Relaxed structures: Ccce AuSn4(010) on P4mm BaTiO3(100)

2 cells of AuSn4(010) on 5 of BaTiO3(100), with [10-1] along [02-1]; the film is strained by −2.2% and −3.5% in the plane and +3.3% along its normal. The learned potential PET-MAD placed the film on the substrate, for up to three pairs of terminations. DFT then relaxed up to 6 Å on each side of the interface, with the rest of the substrate held and the rest of the film rigid, and the same atoms of each slab alone.

The strained slab of Ccce AuSn4(010) alone (8 Au and 32 Sn atoms), relaxed in r2SCAN+rVV10:
40
Lattice="-7.9523 4.0379 0 -3.9762 -8.0758 0 0 0 24" pbc="T T F"
Au -8.109 -1.234 6.905
Au -2.144 0.785 6.905
Sn -2.461 -4.228 7.477
Sn -5.804 -2.28 7.475
Sn -4.449 1.829 7.477
Sn -7.792 3.777 7.475
Sn -5.133 -4.993 7.615
Sn -9.096 -3.534 7.611
Sn -3.132 -1.515 7.611
Sn -7.121 1.064 7.615
Sn -5.464 -5.943 10.443
Sn -2.788 -3.936 10.438
Sn -8.762 -2.582 10.44
Sn -5.472 -2.57 10.436
Sn -2.798 -0.564 10.44
Sn -7.452 0.114 10.443
Sn -4.777 2.121 10.438
Sn -7.46 3.487 10.436
Au -3.137 -6.282 12.008
Au -7.112 -4.261 12.019
Au -1.147 -2.242 12.019
Au -5.125 -0.225 12.008
Sn -6.763 -1.931 13.627
Sn -9.458 -0.526 13.628
Sn -0.799 0.088 13.627
Sn -3.494 1.493 13.628
Sn -4.777 -4.619 13.681
Sn -9.447 -3.893 13.679
Sn -3.482 -1.874 13.679
Sn -6.766 1.438 13.681
Sn -4.684 -5.761 16.446
Sn -9.55 -2.771 16.447
Sn -3.586 -0.752 16.447
Sn -6.672 0.295 16.446
Sn -7.593 -5.908 16.515
Sn -6.638 -2.626 16.508
Sn -0.674 -0.607 16.508
Sn -9.582 0.149 16.515
Au -4.133 -3.258 17.077
Au -6.121 2.799 17.077

The interface (8 Au, 25 Ba, 75 O, 32 Sn and 25 Ti atoms), relaxed in r2SCAN+rVV10:
165
Lattice="-7.9523 4.0379 0 -3.9762 -8.0758 0 0 0 44.8" pbc="T T F"
O -3.88 -6.147 6.883
O -9.894 -4.188 6.905
O -5.917 -4.189 6.905
O -7.856 -2.109 6.883
O -3.88 -2.109 6.883
O -9.893 -0.151 6.905
O -5.917 -0.151 6.905
O -1.941 -0.151 6.905
O -7.856 1.929 6.883
O -3.88 1.929 6.883
Ti -6.04 -5.98 7.015
Ti -10.016 -1.942 7.015
Ti -6.04 -1.942 7.015
Ti -2.064 -1.942 7.015
Ti -6.04 2.096 7.015
Ba -7.971 -4.029 8.816
Ba -3.995 -4.029 8.816
Ba -7.971 0.009 8.816
Ba -3.995 0.009 8.816
Ba -0.019 0.009 8.816
O -5.942 -6.109 8.896
O -9.918 -2.072 8.896
O -5.942 -2.072 8.896
O -1.966 -2.072 8.896
O -5.942 1.966 8.896
O -3.928 -6.114 10.883
Ti -6.033 -5.975 10.901
O -9.921 -4.141 10.886
O -5.945 -4.141 10.886
O -7.904 -2.076 10.883
O -3.928 -2.076 10.883
Ti -10.009 -1.937 10.901
Ti -6.033 -1.937 10.901
Ti -2.057 -1.937 10.901
O -9.921 -0.103 10.886
O -5.945 -0.103 10.886
O -1.969 -0.103 10.886
O -7.904 1.962 10.883
O -3.928 1.962 10.883
Ti -6.033 2.101 10.901
Ba -3.976 -8.063 12.869
O -5.964 -6.101 12.869
Ba -7.952 -4.025 12.869
Ba -3.976 -4.025 12.869
O -9.94 -2.064 12.869
O -5.964 -2.063 12.869
O -1.988 -2.063 12.869
Ba -7.952 0.013 12.869
Ba -3.976 0.013 12.869
O -5.964 1.974 12.869
O -3.976 -6.101 14.857
Ti -5.964 -5.989 14.857
O -9.94 -4.123 14.857
O -5.964 -4.123 14.857
O -7.952 -2.064 14.857
O -3.976 -2.063 14.857
Ti -9.94 -1.951 14.857
Ti -5.964 -1.951 14.857
Ti -1.988 -1.951 14.857
O -9.94 -0.085 14.857
O -5.964 -0.085 14.857
O -1.988 -0.085 14.857
O -7.952 1.974 14.857
O -3.976 1.974 14.857
Ti -5.964 2.087 14.857
Ba -3.976 -8.063 16.845
O -5.964 -6.101 16.845
Ba -7.952 -4.025 16.845
Ba -3.976 -4.025 16.845
O -9.94 -2.064 16.845
O -5.964 -2.063 16.845
O -1.988 -2.063 16.845
Ba -7.952 0.013 16.845
Ba -3.976 0.013 16.845
O -5.964 1.974 16.845
O -3.976 -6.101 18.833
Ti -5.964 -5.989 18.833
O -9.94 -4.123 18.833
O -5.964 -4.123 18.833
O -7.952 -2.064 18.833
O -3.976 -2.063 18.833
Ti -9.94 -1.951 18.833
Ti -5.964 -1.951 18.833
Ti -1.988 -1.951 18.833
O -9.94 -0.085 18.833
O -5.964 -0.085 18.833
O -1.988 -0.085 18.833
O -7.952 1.974 18.833
O -3.976 1.974 18.833
Ti -5.964 2.087 18.833
O -5.953 -6.103 20.794
Ba -7.938 -4.046 20.805
Ba -3.991 -4.01 20.803
O -5.979 -2.066 20.794
O -1.987 -2.076 20.795
Ba -7.933 0.025 20.804
Ba -3.977 0.012 20.803
Ba -0.014 -0.005 20.804
O -5.965 1.983 20.795
O -9.941 -2.058 20.856
O -5.962 -4.106 22.823
O -3.982 -2.058 22.817
Ti -9.936 -1.972 22.764
O -5.971 -0.068 22.827
O -1.987 -0.069 22.825
O -7.954 1.982 22.817
O -3.977 1.986 22.819
O -3.956 -6.101 22.852
Ti -5.964 -6 22.865
O -9.944 -4.089 22.857
O -7.98 -2.066 22.852
Ti -5.952 -1.966 22.865
Ti -1.979 -1.956 22.861
O -9.94 -0.094 22.852
Ti -5.965 2.075 22.868
Ba -3.99 -8.062 24.744
O -5.967 -6.101 24.728
Ba -7.946 -4.041 24.736
Ba -3.971 -4.011 24.73
O -5.966 -2.073 24.727
O -1.986 -2.066 24.727
Ba -7.941 0.008 24.735
Ba -3.976 0.015 24.728
O -5.97 1.969 24.732
O -9.943 -2.062 24.892
Au -9.942 -2.01 27.061
Au -3.982 0 28.037
Sn -1.682 -1.235 28.275
Sn -6.28 1.24 28.27
Sn -6.792 -5.758 28.365
Sn -4.08 -4.972 28.412
Sn -7.861 -3.103 28.419
Sn -5.149 -2.317 28.355
Sn -11.009 -4.1 28.501
Sn -8.881 0.068 28.499
Sn -4.643 -1.346 31.216
Sn -3.314 1.351 31.221
Sn -4.615 -4.706 31.294
Sn -10.603 -3.353 31.323
Sn -7.313 -3.363 31.296
Sn -1.351 -1.336 31.259
Sn -9.282 -0.677 31.322
Sn -6.603 1.344 31.258
Au -4.973 -7.063 32.853
Au -8.947 -5.042 32.863
Au -2.983 -3.023 32.863
Au -6.961 -1.006 32.853
Sn -6.613 -5.4 34.526
Sn -3.342 -5.345 34.473
Sn -8.599 -2.712 34.471
Sn -5.318 -2.655 34.523
Sn -2.635 -0.693 34.471
Sn -8.601 0.657 34.526
Sn -5.33 0.712 34.473
Sn -7.306 3.402 34.523
Sn -6.52 -6.542 37.291
Sn -11.386 -3.552 37.291
Sn -5.422 -1.533 37.291
Sn -8.508 -0.486 37.291
Sn -3.465 -4.67 37.359
Sn -8.474 -3.407 37.353
Sn -2.51 -1.388 37.353
Sn -5.453 1.387 37.359
Au -5.969 -4.039 37.921
Au -7.957 2.018 37.921
